Relaxed structures from a DFT study of the 90° Shockley partial in ZnTe (F-43m)

They can include metastable forms and reference structures, such as a clean host or a free molecule. Learned potentials proposed many of the starting structures, and made any amorphous part.

A clean dipole's atoms and cell (144 Te and 144 Zn atoms), relaxed in r2SCAN:
288
Lattice="21.1365 -21.2641 0.0378 23.7038 21.2641 0.0508 0 0 8.6483" pbc="T T T"
Te 22.002 -18.17 0.039
Te 16.835 -14.666 0.035
Te 24.348 -14.608 0.047
Zn 19.324 -13.762 0.044
Te 11.815 -11.133 0.026
Zn 14.314 -10.227 0.03
Zn 9.296 -6.68 0.019
Zn 4.159 -3.126 0.007
Zn 10.644 4.201 0.023
Zn 13.116 7.63 0.043
Te 13.099 10.238 0.041
Zn 26.796 -13.654 0.05
Te 19.323 -11.1 0.05
Te 26.788 -11.029 0.06
Zn 21.817 -10.2 0.056
Zn 29.273 -10.137 0.063
Te 21.873 -7.548 0.068
Te 29.3 -7.513 0.072
Zn 16.892 -6.675 0.053
Zn 24.372 -6.635 0.071
Zn 31.795 -6.639 0.082
Te 39.129 -4.1 0.09
Te 17.024 -4.009 0.062
Te 24.504 -3.99 0.08
Te 31.858 -4.023 0.082
Zn 19.566 -3.124 0.077
Zn 27.013 -3.072 0.079
Zn 34.347 -3.141 0.085
Te 34.668 -0.574 0.084
Te 19.872 -0.479 0.084
Te 41.308 -0.493 0.09
Te 27.299 -0.433 0.086
Zn 38.75 0.31 0.086
Zn 22.405 0.444 0.078
Zn 29.834 0.466 0.083
Te 38.139 2.967 0.084
Te 22.768 3.079 0.074
Te 30.296 3.097 0.078
Te 15.459 3.259 0.07
Zn 32.908 3.911 0.08
Zn 40.617 3.929 0.086
Zn 25.293 3.991 0.075
Zn 17.972 4.055 0.072
Te 25.432 6.642 0.07
Te 32.953 6.596 0.077
Te 18.03 6.675 0.061
Zn 35.493 7.424 0.08
Zn 20.524 7.542 0.065
Zn 27.945 7.525 0.073
Te 20.551 10.172 0.06
Te 27.998 10.185 0.069
Zn 15.606 11.055 0.052
Zn 23.032 11.071 0.063
Zn 30.505 11.052 0.071
Te 15.585 13.661 0.05
Te 23.006 13.713 0.06
Te 30.497 13.722 0.066
Zn 18.057 14.553 0.055
Zn 25.482 14.602 0.062
Te 25.389 17.253 0.058
Zn 20.409 18.129 0.055
Zn 14.967 0.692 0.365
Zn 12.682 0.789 1.632
Te 13.184 -3.911 2.105
Te 7.556 -0.461 2.122
Zn 4.99 0.469 2.145
Te 11.861 3.247 2.129
Zn 6.975 4.113 2.128
Te 18.246 -18.19 2.199
Zn 20.72 -17.28 2.203
Te 20.61 -14.63 2.205
Te 28.053 -14.537 2.202
Zn 15.528 -13.822 2.197
Zn 23.086 -13.726 2.21
Te 15.559 -11.128 2.196
Te 23.071 -11.08 2.217
Te 30.503 -11.011 2.229
Zn 10.575 -10.212 2.19
Zn 18.059 -10.223 2.213
Zn 25.55 -10.157 2.225
Zn 32.999 -10.159 2.24
Te 18.121 -7.551 2.228
Te 10.6 -7.51 2.183
Te 25.599 -7.519 2.231
Te 32.998 -7.55 2.243
Zn 20.634 -6.665 2.23
Zn 35.498 -6.721 2.249
Zn 13.114 -6.614 2.164
Zn 28.092 -6.612 2.234
Te 35.488 -4.13 2.248
Te 5.45 -4 2.18
Te 20.77 -4.009 2.249
Te 28.204 -3.977 2.239
Zn 7.95 -3.149 2.206
Zn 15.785 -3.119 2.212
Zn 23.293 -3.097 2.243
Zn 30.71 -3.082 2.243
Te 37.657 -0.592 2.249
Te 30.988 -0.454 2.243
Zn 33.558 0.32 2.246
Zn 26.107 0.468 2.246
Te 34.136 2.991 2.242
Te 4.575 3.102 2.161
Te 19.085 3.08 2.238
Te 26.506 3.103 2.238
Zn 36.767 3.752 2.245
Zn 21.59 3.987 2.241
Zn 29.065 3.982 2.24
Zn 14.294 4.206 2.22
Te 36.742 6.491 2.242
Te 21.717 6.628 2.23
Te 29.183 6.646 2.236
Te 14.331 6.792 2.221
Zn 24.213 7.532 2.233
Zn 31.716 7.498 2.239
Zn 9.379 7.642 2.175
Zn 16.841 7.578 2.227
Te 16.839 10.189 2.218
Te 24.263 10.181 2.228
Te 31.765 10.179 2.235
Zn 19.326 11.058 2.223
Zn 26.757 11.069 2.232
Te 19.296 13.679 2.218
Te 26.742 13.726 2.228
Zn 21.756 14.598 2.221
Zn 29.234 14.598 2.233
Te 21.665 17.234 2.217
Zn 24.112 18.148 2.217
Te 23.84 20.801 2.216
Zn 37.933 -3.165 2.252
Te 16.235 -0.482 2.341
Te 23.574 -0.454 2.255
Zn 18.764 0.448 2.269
Zn 42.443 0.441 2.252
Te 12.412 -0.39 4.109
Te 11.818 -11.136 4.35
Te 14.352 -7.514 4.345
Zn 9.349 -6.582 4.343
Te 9.386 -3.863 4.335
Zn 4.139 -3.12 4.332
Zn 11.994 -3.059 4.311
Te 3.839 -0.46 4.319
Zn 1.303 0.461 4.324
Zn 8.105 0.74 4.31
Te 8.211 3.292 4.324
Zn 10.696 4.149 4.298
Te 10.62 6.757 4.329
Te 22.008 -18.169 4.364
Zn 24.462 -17.247 4.365
Te 16.835 -14.669 4.359
Te 24.35 -14.608 4.372
Zn 19.324 -13.765 4.366
Zn 26.805 -13.674 4.375
Te 19.325 -11.104 4.371
Te 26.791 -11.042 4.385
Zn 14.311 -10.21 4.353
Zn 21.818 -10.203 4.379
Zn 29.269 -10.132 4.389
Te 21.877 -7.551 4.388
Te 29.298 -7.509 4.397
Zn 16.876 -6.65 4.391
Zn 24.374 -6.634 4.393
Zn 31.796 -6.641 4.404
Te 39.13 -4.099 4.414
Te 16.978 -3.977 4.42
Te 24.51 -3.99 4.4
Te 31.857 -4.024 4.406
Zn 19.536 -3.115 4.407
Zn 27.018 -3.072 4.401
Zn 34.345 -3.141 4.409
Te 34.667 -0.574 4.407
Te 41.306 -0.493 4.413
Te 27.303 -0.434 4.402
Zn 38.748 0.31 4.412
Zn 22.39 0.444 4.43
Zn 29.836 0.466 4.404
Te 38.138 2.967 4.408
Te 15.394 3.107 4.353
Te 22.775 3.078 4.402
Te 30.296 3.097 4.402
Zn 32.909 3.909 4.404
Zn 40.615 3.926 4.411
Zn 17.899 3.992 4.394
Zn 25.299 3.995 4.401
Te 18.009 6.627 4.385
Te 25.44 6.647 4.395
Te 32.954 6.594 4.401
Zn 35.495 7.422 4.404
Zn 20.503 7.518 4.391
Zn 27.954 7.538 4.397
Zn 13.1 7.643 4.377
Te 13.093 10.246 4.372
Te 20.541 10.154 4.385
Te 28.016 10.202 4.393
Zn 15.603 11.058 4.378
Zn 23.022 11.062 4.389
Zn 30.525 11.086 4.395
Te 15.585 13.663 4.375
Te 22.999 13.706 4.384
Te 30.545 13.769 4.39
Zn 18.057 14.555 4.38
Zn 25.474 14.6 4.387
Te 25.376 17.251 4.382
Zn 20.411 18.129 4.379
Te 19.846 -0.469 4.472
Zn 15.003 0.459 4.468
Zn 11.833 0.749 6.324
Te 18.246 -18.19 6.522
Zn 20.719 -17.279 6.525
Te 20.609 -14.629 6.529
Te 28.053 -14.537 6.546
Zn 15.528 -13.822 6.519
Zn 23.085 -13.725 6.534
Te 15.559 -11.129 6.514
Te 23.07 -11.078 6.542
Te 30.504 -11.016 6.547
Zn 10.575 -10.213 6.508
Zn 18.061 -10.233 6.532
Zn 25.549 -10.156 6.544
Te 18.128 -7.564 6.539
Te 10.597 -7.512 6.505
Zn 20.64 -6.671 6.55
Zn 13.113 -6.619 6.516
Te 5.45 -4 6.485
Te 13.182 -3.917 6.521
Zn 7.949 -3.145 6.463
Te 7.542 -0.454 6.505
Zn 4.98 0.473 6.493
Te 4.576 3.106 6.492
Te 11.841 3.302 6.497
Zn 6.979 4.113 6.525
Zn 14.352 4.136 6.511
Te 14.322 6.742 6.528
Zn 9.382 7.633 6.493
Zn 16.828 7.563 6.54
Te 16.833 10.177 6.539
Te 24.263 10.178 6.55
Zn 19.321 11.052 6.544
Te 19.294 13.674 6.542
Te 26.743 13.725 6.547
Zn 21.753 14.596 6.546
Zn 29.234 14.598 6.546
Te 21.664 17.233 6.543
Zn 24.111 18.148 6.546
Te 23.841 20.801 6.536
Zn 32.995 -10.152 6.57
Te 25.598 -7.518 6.555
Te 32.996 -7.545 6.569
Zn 35.498 -6.72 6.574
Zn 28.091 -6.61 6.56
Te 35.489 -4.129 6.572
Te 20.778 -4.017 6.558
Te 28.203 -3.975 6.566
Zn 37.935 -3.164 6.576
Zn 23.3 -3.103 6.562
Zn 30.709 -3.082 6.568
Zn 15.755 -3.048 6.594
Te 37.655 -0.591 6.574
Te 23.604 -0.462 6.574
Te 30.986 -0.454 6.568
Zn 33.558 0.321 6.57
Zn 18.593 0.444 6.623
Zn 42.443 0.44 6.575
Zn 26.127 0.469 6.567
Te 34.136 2.991 6.567
Te 19.062 3.068 6.557
Te 26.512 3.104 6.563
Zn 36.768 3.752 6.57
Zn 21.577 3.978 6.558
Zn 29.068 3.983 6.564
Te 36.741 6.491 6.568
Te 21.713 6.622 6.552
Te 29.184 6.647 6.559
Zn 24.21 7.528 6.554
Zn 31.717 7.498 6.561
Te 31.764 10.179 6.558
Zn 26.756 11.068 6.552
Te 15.989 -0.386 6.752
Te 11.191 -0.471 8.5
Zn 11.742 -3.158 8.616
Te 3.825 -0.469 8.646
Zn 1.292 0.46 8.649
Zn 8.7 0.58 8.643
Zn 24.454 -17.248 8.689
Te 14.369 -7.539 8.669
Te 9.224 -3.998 8.659
Te 8.248 3.176 8.651
Te 10.622 6.792 8.661

A clean dipole's atoms and cell (144 Te and 144 Zn atoms), relaxed in r2SCAN:
288
Lattice="21.139 -21.2604 -0.0518 23.678 21.2604 -0.0824 0 0 8.6483" pbc="T T T"
Te 25.903 -14.599 -0.056
Zn 28.338 -13.63 -0.065
Te 42.799 -0.447 -0.105
Zn 40.266 0.456 -0.109
Te 39.77 3.09 -0.11
Zn 34.583 3.762 -0.105
Te 34.55 6.499 -0.102
Zn 37.038 7.458 -0.109
Te 29.561 10.174 -0.091
Zn 32.074 11.048 -0.097
Te 24.527 13.725 -0.078
Zn 27.017 14.596 -0.082
Te 19.459 17.252 -0.066
Te 26.919 17.253 -0.072
Zn 21.908 18.162 -0.068
Te 23.577 -18.167 -0.036
Zn 18.573 -17.273 -0.031
Te 18.447 -14.62 -0.039
Zn 20.929 -13.731 -0.047
Te 13.375 -11.103 -0.025
Te 8.403 -7.518 -0.007
Zn 10.899 -6.575 -0.01
Te 10.924 -3.857 0.015
Zn 5.727 -3.129 0.007
Te 5.401 -0.467 0.041
Zn 2.86 0.46 0.024
Te 9.706 3.295 0.012
Zn 4.878 4.027 0.012
Zn 12.109 4.276 -0.015
Zn 10.387 0.788 0.416
Zn 12.654 0.77 1.698
Zn 36.994 -6.684 2.044
Te 36.927 -4.076 2.049
Zn 39.346 -3.115 2.045
Te 19.862 -18.161 2.131
Zn 22.328 -17.26 2.129
Te 14.668 -14.647 2.134
Te 22.192 -14.616 2.116
Zn 17.161 -13.752 2.121
Zn 24.658 -13.71 2.108
Te 17.142 -11.086 2.111
Te 24.617 -11.069 2.093
Te 32.041 -10.994 2.061
Zn 12.125 -10.192 2.139
Zn 19.64 -10.198 2.101
Zn 27.084 -10.139 2.081
Te 34.523 -7.575 2.051
Te 12.151 -7.491 2.147
Te 19.679 -7.541 2.085
Te 27.103 -7.513 2.073
Zn 14.675 -6.645 2.105
Zn 22.182 -6.644 2.078
Zn 29.594 -6.629 2.06
Te 14.771 -3.964 2.089
Te 22.302 -3.994 2.066
Te 29.654 -4.013 2.06
Zn 17.333 -3.119 2.072
Zn 24.812 -3.073 2.065
Zn 32.142 -3.128 2.055
Te 32.47 -0.563 2.059
Te 17.664 -0.468 2.057
Te 39.118 -0.474 2.05
Te 25.096 -0.434 2.057
Zn 36.56 0.327 2.052
Zn 20.212 0.454 2.067
Zn 27.635 0.47 2.06
Zn 43.987 0.463 2.056
Te 35.954 2.983 2.056
Te 20.588 3.085 2.071
Te 28.106 3.099 2.065
Te 13.302 3.284 2.078
Zn 30.722 3.914 2.062
Zn 38.434 3.943 2.052
Zn 23.115 3.998 2.07
Zn 15.814 4.088 2.069
Te 23.244 6.646 2.076
Te 30.761 6.597 2.066
Te 15.85 6.702 2.087
Te 8.444 6.775 2.149
Zn 33.301 7.427 2.061
Zn 25.758 7.529 2.072
Zn 18.346 7.565 2.082
Zn 10.912 7.664 2.108
Te 33.317 10.131 2.065
Te 18.357 10.191 2.089
Te 25.798 10.185 2.078
Zn 13.408 11.082 2.099
Zn 20.839 11.087 2.084
Zn 28.305 11.052 2.073
Te 20.799 13.725 2.09
Te 28.284 13.717 2.08
Zn 23.275 14.615 2.086
Te 23.171 17.263 2.093
Zn 25.642 18.15 2.093
Zn 7.104 -6.675 2.158
Te 7.03 -4.003 2.171
Zn 9.536 -3.143 2.202
Te 1.708 -0.453 2.204
Zn 6.493 0.484 2.22
Te 6.101 3.112 2.18
Zn 8.474 4.173 2.15
Te 9.041 -0.465 2.309
Te 13.726 -0.361 3.989
Te 28.317 -11.014 4.244
Zn 30.797 -10.132 4.221
Te 23.407 -7.532 4.242
Te 30.797 -7.526 4.221
Zn 33.297 -6.699 4.214
Zn 25.895 -6.613 4.234
Te 33.287 -4.11 4.217
Te 18.563 -4.006 4.233
Te 25.999 -3.976 4.228
Zn 21.094 -3.107 4.231
Zn 28.505 -3.076 4.223
Zn 35.732 -3.143 4.212
Zn 13.492 -3.046 4.236
Te 35.464 -0.57 4.216
Te 21.399 -0.462 4.22
Te 28.785 -0.449 4.223
Te 42.794 -0.449 4.211
Zn 31.359 0.331 4.219
Zn 16.39 0.471 4.152
Zn 23.929 0.47 4.225
Zn 40.263 0.456 4.211
Te 31.947 2.997 4.223
Te 16.887 3.091 4.235
Te 24.324 3.104 4.23
Te 39.769 3.091 4.213
Zn 34.582 3.761 4.219
Zn 19.408 3.995 4.234
Zn 26.882 3.985 4.228
Zn 12.165 4.199 4.242
Te 34.549 6.498 4.221
Te 19.53 6.637 4.242
Te 26.991 6.645 4.233
Zn 22.028 7.54 4.239
Zn 29.525 7.497 4.23
Zn 37.037 7.457 4.215
Te 22.064 10.186 4.245
Te 29.561 10.173 4.234
Zn 32.074 11.046 4.229
Zn 24.557 11.074 4.241
Te 24.529 13.726 4.247
Zn 27.019 14.6 4.245
Te 23.579 -18.168 4.295
Zn 18.572 -17.271 4.29
Te 18.446 -14.618 4.284
Te 25.905 -14.601 4.272
Zn 20.928 -13.729 4.275
Zn 28.338 -13.63 4.26
Te 13.374 -11.105 4.298
Te 20.893 -11.078 4.263
Zn 15.878 -10.218 4.276
Zn 23.378 -10.178 4.253
Te 8.401 -7.52 4.319
Te 15.926 -7.542 4.261
Zn 18.442 -6.666 4.25
Zn 10.896 -6.581 4.316
Te 10.919 -3.865 4.345
Zn 5.731 -3.115 4.34
Te 9.703 3.305 4.323
Zn 4.881 4.024 4.346
Te 12.144 6.793 4.264
Zn 14.648 7.603 4.251
Te 14.642 10.211 4.258
Zn 17.131 11.079 4.252
Te 17.092 13.697 4.257
Zn 19.553 14.615 4.252
Te 19.457 17.249 4.258
Te 26.924 17.259 4.254
Zn 21.906 18.16 4.255
Te 5.439 -0.451 4.433
Zn 2.884 0.46 4.381
Zn 9.646 0.747 4.49
Te 17.627 -0.454 6.314
Zn 13.365 0.742 6.277
Te 22.19 -14.613 6.439
Zn 17.161 -13.753 6.448
Zn 24.655 -13.706 6.43
Te 17.143 -11.087 6.439
Te 24.616 -11.066 6.416
Te 32.041 -10.989 6.378
Zn 19.641 -10.201 6.427
Zn 27.083 -10.137 6.406
Te 34.524 -7.574 6.374
Te 19.681 -7.544 6.414
Te 27.103 -7.511 6.396
Zn 36.996 -6.683 6.368
Zn 14.674 -6.645 6.413
Zn 22.183 -6.645 6.405
Zn 29.594 -6.629 6.386
Te 36.928 -4.075 6.373
Te 14.77 -3.963 6.375
Te 22.303 -3.995 6.395
Te 29.654 -4.013 6.385
Zn 17.33 -3.106 6.389
Zn 24.813 -3.074 6.391
Zn 32.142 -3.128 6.379
Zn 39.347 -3.114 6.369
Te 32.469 -0.563 6.381
Te 39.123 -0.472 6.376
Te 25.1 -0.435 6.39
Zn 36.565 0.327 6.378
Zn 20.188 0.453 6.36
Zn 27.637 0.47 6.388
Zn 43.964 0.465 6.375
Te 35.955 2.982 6.38
Te 20.591 3.083 6.39
Te 28.107 3.099 6.39
Te 13.265 3.3 6.445
Zn 30.722 3.914 6.386
Zn 38.435 3.942 6.377
Zn 23.118 3.999 6.391
Zn 15.793 4.09 6.399
Te 23.246 6.648 6.399
Te 30.761 6.596 6.39
Te 15.849 6.702 6.412
Zn 33.301 7.425 6.385
Zn 25.76 7.533 6.396
Zn 18.346 7.562 6.405
Zn 10.911 7.671 6.42
Te 33.317 10.129 6.389
Te 18.355 10.189 6.412
Te 25.803 10.191 6.402
Zn 13.41 11.084 6.421
Zn 20.837 11.085 6.407
Zn 28.31 11.063 6.397
Te 20.796 13.723 6.413
Te 28.297 13.731 6.404
Zn 23.271 14.612 6.41
Te 23.165 17.258 6.416
Zn 25.635 18.142 6.416
Te 19.856 -18.159 6.453
Zn 22.322 -17.257 6.451
Te 14.668 -14.647 6.459
Zn 12.126 -10.194 6.463
Te 12.151 -7.493 6.471
Zn 7.12 -6.646 6.482
Te 7.064 -3.966 6.495
Zn 9.56 -3.046 6.511
Te 1.674 -0.463 6.519
Te 6.121 3.099 6.509
Zn 8.482 4.174 6.496
Te 8.448 6.774 6.473
Zn 6.672 0.482 6.596
Te 9.323 -0.357 6.78
Zn 30.801 -10.14 8.546
Te 30.798 -7.532 8.546
Zn 33.297 -6.701 8.538
Te 33.286 -4.112 8.541
Zn 28.506 -3.075 8.547
Zn 35.732 -3.143 8.535
Te 35.462 -0.57 8.538
Te 14.008 -0.468 8.453
Te 21.366 -0.454 8.535
Te 28.79 -0.449 8.548
Zn 31.364 0.332 8.545
Zn 16.569 0.472 8.526
Zn 23.907 0.469 8.545
Te 31.949 2.998 8.547
Te 20.894 -11.08 8.589
Te 28.317 -11.015 8.567
Zn 15.876 -10.207 8.599
Zn 23.379 -10.18 8.579
Te 15.918 -7.528 8.584
Te 23.409 -7.534 8.567
Zn 18.436 -6.659 8.572
Zn 25.896 -6.614 8.559
Te 18.555 -3.997 8.552
Te 26.001 -3.977 8.553
Zn 13.523 -3.14 8.555
Zn 21.087 -3.1 8.554
Te 16.914 3.102 8.553
Te 24.318 3.102 8.554
Zn 19.423 4.004 8.554
Zn 26.878 3.984 8.552
Te 19.534 6.643 8.566
Te 26.99 6.645 8.557
Te 12.153 6.849 8.582
Zn 22.031 7.543 8.562
Zn 29.524 7.497 8.553
Zn 14.664 7.62 8.576
Te 14.649 10.225 8.583
Te 22.064 10.188 8.569
Zn 17.137 11.086 8.576
Zn 24.557 11.073 8.564
Te 17.095 13.703 8.581
Zn 19.556 14.618 8.577

A clean dipole's atoms and cell (144 Te and 144 Zn atoms), relaxed in r2SCAN:
288
Lattice="21.1794 -21.2852 -0.0009 23.7196 21.2852 -0.0004 0 0 8.6483" pbc="T T T"
Te 24.238 -18.19 -0.002
Zn 19.211 -17.313 -0.002
Te 19.094 -14.652 -0.001
Te 26.563 -14.607 -0.002
Zn 13.99 -13.867 -0.001
Zn 21.567 -13.755 -0.001
Zn 28.978 -13.595 -0.002
Te 14.012 -11.15 -0.001
Te 21.539 -11.101 -0.001
Te 28.98 -10.993 -0.002
Zn 16.511 -10.262 -0.001
Zn 24.023 -10.192 -0.002
Zn 31.47 -10.11 -0.002
Te 9.023 -7.56 -0.001
Te 16.558 -7.571 -0.001
Te 24.052 -7.549 -0.002
Zn 11.519 -6.661 -0.001
Zn 19.078 -6.695 -0.001
Zn 26.544 -6.615 -0.002
Te 19.191 -4.025 -0.001
Te 26.635 -3.987 -0.002
Te 11.543 -3.914 -0.001
Zn 14.127 -3.203 -0.001
Zn 6.348 -3.146 -0.001
Zn 21.734 -3.119 -0.001
Zn 29.156 -3.083 -0.002
Te 6.057 -0.471 0
Te 14.52 -0.466 -0.001
Te 22.008 -0.471 -0.001
Te 29.369 -0.462 -0.001
Te 43.551 -0.463 -0.002
Zn 31.97 0.241 -0.002
Zn 41.005 0.436 -0.002
Zn 3.492 0.463 -0.001
Zn 24.554 0.465 -0.001
Zn 10.261 0.872 -0.001
Te 32.625 2.963 -0.002
Te 17.554 3.107 -0.001
Te 24.982 3.097 -0.001
Te 10.32 3.405 -0.001
Zn 5.482 4.048 -0.001
Te 35.227 6.472 -0.002
Te 27.659 6.637 -0.001
Te 12.787 6.853 -0.001
Zn 30.204 7.474 -0.002
Zn 15.307 7.656 -0.001
Te 30.227 10.162 -0.001
Zn 32.743 11.013 -0.001
Zn 25.224 11.073 -0.001
Te 25.194 13.727 -0.001
Zn 27.681 14.595 -0.001
Te 20.131 17.256 -0.001
Te 27.594 17.259 -0.001
Zn 22.573 18.17 -0.001
Zn 20.98 -20.831 2.161
Te 20.517 -18.194 2.16
Zn 22.968 -17.279 2.16
Te 15.31 -14.693 2.161
Te 22.844 -14.635 2.161
Zn 17.794 -13.797 2.161
Zn 25.3 -13.713 2.16
Te 17.784 -11.121 2.161
Te 25.272 -11.077 2.16
Zn 12.757 -10.259 2.161
Zn 20.279 -10.229 2.161
Zn 27.734 -10.122 2.16
Te 20.318 -7.567 2.161
Te 35.205 -7.554 2.16
Te 12.783 -7.538 2.161
Te 27.76 -7.506 2.16
Zn 7.731 -6.711 2.161
Zn 15.308 -6.703 2.161
Zn 22.825 -6.663 2.161
Zn 30.26 -6.61 2.16
Te 37.623 -4.065 2.16
Te 7.666 -4.015 2.161
Te 15.407 -3.998 2.161
Te 22.933 -4.013 2.161
Te 30.316 -4.008 2.16
Zn 10.168 -3.204 2.161
Zn 17.981 -3.135 2.161
Zn 25.455 -3.083 2.16
Zn 32.817 -3.078 2.16
Zn 40.049 -3.125 2.16
Te 2.344 -0.47 2.162
Te 18.293 -0.476 2.161
Te 33.11 -0.532 2.161
Te 39.902 -0.49 2.16
Te 9.831 -0.441 2.162
Te 25.705 -0.445 2.161
Zn 37.319 0.238 2.16
Zn 7.18 0.488 2.162
Zn 20.861 0.458 2.161
Zn 28.257 0.457 2.161
Zn 14.012 0.821 2.161
Te 36.641 2.945 2.16
Te 6.731 3.115 2.161
Te 21.246 3.087 2.161
Te 28.778 3.085 2.16
Te 13.941 3.355 2.161
Zn 31.43 3.883 2.16
Zn 39.102 3.904 2.16
Zn 23.795 4 2.161
Zn 16.496 4.14 2.161
Zn 9.051 4.258 2.161
Te 23.909 6.649 2.161
Te 31.435 6.582 2.16
Te 16.504 6.739 2.161
Te 9.064 6.84 2.161
Zn 33.982 7.389 2.16
Zn 26.435 7.523 2.161
Zn 19.017 7.595 2.161
Zn 11.542 7.718 2.161
Te 33.989 10.112 2.161
Te 19.011 10.212 2.161
Te 26.466 10.185 2.161
Te 11.541 10.308 2.161
Zn 28.976 11.043 2.161
Zn 14.052 11.14 2.161
Zn 21.502 11.1 2.161
Te 21.461 13.732 2.161
Te 28.954 13.719 2.161
Zn 16.506 14.626 2.161
Zn 23.935 14.62 2.161
Te 23.844 17.266 2.161
Zn 26.304 18.154 2.161
Te 24.238 -18.19 4.322
Zn 19.211 -17.313 4.323
Te 19.094 -14.652 4.323
Te 26.563 -14.607 4.323
Zn 13.99 -13.867 4.323
Zn 21.567 -13.755 4.323
Zn 28.978 -13.595 4.322
Te 14.012 -11.15 4.323
Te 21.539 -11.101 4.323
Te 28.98 -10.993 4.322
Zn 16.511 -10.262 4.323
Zn 24.023 -10.192 4.323
Zn 31.47 -10.11 4.322
Te 9.023 -7.56 4.323
Te 16.558 -7.571 4.323
Te 24.052 -7.549 4.323
Te 31.474 -7.514 4.322
Zn 11.519 -6.661 4.323
Zn 19.078 -6.695 4.323
Zn 33.978 -6.651 4.322
Zn 26.544 -6.615 4.322
Te 33.971 -4.076 4.322
Te 19.191 -4.025 4.323
Te 26.635 -3.987 4.322
Te 11.543 -3.913 4.323
Zn 14.127 -3.203 4.323
Zn 6.348 -3.146 4.323
Zn 21.734 -3.119 4.323
Zn 29.156 -3.083 4.322
Zn 36.431 -3.086 4.322
Te 6.057 -0.471 4.324
Te 14.52 -0.466 4.323
Te 22.008 -0.471 4.323
Te 29.369 -0.462 4.323
Te 36.182 -0.533 4.322
Te 43.551 -0.463 4.322
Zn 31.97 0.241 4.323
Zn 41.005 0.436 4.322
Zn 3.492 0.463 4.324
Zn 17.177 0.48 4.323
Zn 24.554 0.465 4.323
Zn 10.264 0.872 4.324
Te 32.625 2.964 4.322
Te 17.554 3.108 4.323
Te 24.982 3.097 4.323
Te 40.463 3.072 4.322
Te 10.32 3.405 4.323
Zn 35.265 3.699 4.322
Zn 5.482 4.048 4.323
Zn 20.094 4.018 4.323
Zn 27.566 3.969 4.323
Zn 12.784 4.28 4.323
Te 35.227 6.472 4.322
Te 27.659 6.637 4.323
Te 20.19 6.653 4.323
Te 12.787 6.853 4.323
Zn 22.702 7.549 4.323
Zn 30.204 7.474 4.323
Zn 15.307 7.656 4.323
Te 22.726 10.193 4.323
Te 30.227 10.162 4.323
Te 15.288 10.253 4.323
Zn 32.743 11.013 4.323
Zn 17.787 11.117 4.323
Zn 25.224 11.073 4.323
Te 17.745 13.725 4.323
Te 25.194 13.727 4.323
Zn 20.212 14.632 4.323
Zn 27.681 14.595 4.323
Te 20.131 17.256 4.323
Te 27.594 17.259 4.323
Zn 22.573 18.17 4.323
Zn 20.98 -20.831 6.485
Te 20.517 -18.194 6.485
Zn 22.968 -17.279 6.485
Te 15.31 -14.693 6.485
Te 22.844 -14.635 6.485
Zn 17.794 -13.797 6.485
Zn 25.3 -13.713 6.485
Te 17.784 -11.121 6.485
Te 25.272 -11.077 6.485
Zn 12.757 -10.259 6.485
Zn 20.279 -10.229 6.485
Zn 27.734 -10.122 6.484
Te 20.318 -7.567 6.485
Te 35.205 -7.554 6.484
Te 12.783 -7.538 6.485
Te 27.76 -7.506 6.485
Zn 7.731 -6.711 6.485
Zn 15.308 -6.703 6.485
Zn 22.825 -6.663 6.485
Zn 30.26 -6.61 6.484
Te 37.623 -4.065 6.484
Te 7.667 -4.015 6.485
Te 15.407 -3.998 6.485
Te 22.933 -4.013 6.485
Te 30.316 -4.008 6.485
Zn 10.168 -3.203 6.486
Zn 17.981 -3.135 6.485
Zn 25.455 -3.083 6.485
Zn 32.817 -3.078 6.484
Zn 40.049 -3.125 6.484
Te 2.344 -0.47 6.486
Te 18.293 -0.476 6.485
Te 33.11 -0.532 6.485
Te 39.902 -0.49 6.484
Te 9.83 -0.441 6.486
Te 25.705 -0.445 6.485
Zn 37.319 0.238 6.484
Zn 7.179 0.488 6.486
Zn 20.862 0.458 6.485
Zn 28.257 0.457 6.485
Zn 14.014 0.821 6.485
Te 36.641 2.945 6.484
Te 6.731 3.115 6.486
Te 21.247 3.087 6.485
Te 28.778 3.085 6.485
Te 13.941 3.355 6.485
Zn 31.43 3.883 6.485
Zn 39.102 3.904 6.484
Zn 23.795 4 6.485
Zn 16.497 4.141 6.485
Zn 9.051 4.258 6.485
Te 23.909 6.649 6.485
Te 31.435 6.582 6.485
Te 16.504 6.739 6.485
Te 9.064 6.84 6.485
Zn 33.982 7.389 6.485
Zn 26.435 7.523 6.485
Zn 19.017 7.595 6.485
Zn 11.542 7.718 6.485
Te 33.989 10.112 6.485
Te 19.011 10.212 6.485
Te 26.466 10.185 6.485
Te 11.541 10.308 6.485
Zn 28.976 11.043 6.485
Zn 14.052 11.14 6.485
Zn 21.502 11.1 6.485
Te 21.461 13.732 6.485
Te 28.954 13.719 6.485
Zn 16.506 14.626 6.485
Zn 23.935 14.62 6.485
Te 23.844 17.266 6.485
Zn 26.304 18.154 6.485
Te 31.474 -7.514 8.646
Zn 33.978 -6.651 8.646
Te 33.971 -4.076 8.646
Zn 36.431 -3.086 8.646
Te 36.182 -0.533 8.646
Zn 17.177 0.48 8.647
Te 40.464 3.072 8.646
Zn 35.265 3.699 8.646
Zn 20.094 4.017 8.647
Zn 27.566 3.969 8.647
Zn 12.784 4.279 8.647
Te 20.19 6.653 8.647
Zn 22.702 7.549 8.647
Te 22.726 10.193 8.647
Te 15.289 10.253 8.647
Zn 17.787 11.117 8.647
Te 17.745 13.725 8.647
Zn 20.212 14.632 8.647

The stacking fault alone (6 Te and 6 Zn atoms), relaxed in r2SCAN:
12
Lattice="3.7448 0 2.1621 2.4966 21.2181 0 0 0 4.3242" pbc="T T T"
Zn 2.496 7.519 2.162
Te 2.496 10.167 2.162
Zn 4.993 11.05 2.162
Te 4.993 13.698 2.162
Zn 2.496 18.116 2.162
Te 2.496 20.773 2.162
Zn 1.248 0.448 4.324
Te 1.248 3.103 4.324
Zn 3.745 3.99 4.324
Te 3.745 6.636 4.324
Zn 3.745 14.581 4.324
Te 3.745 17.228 4.324
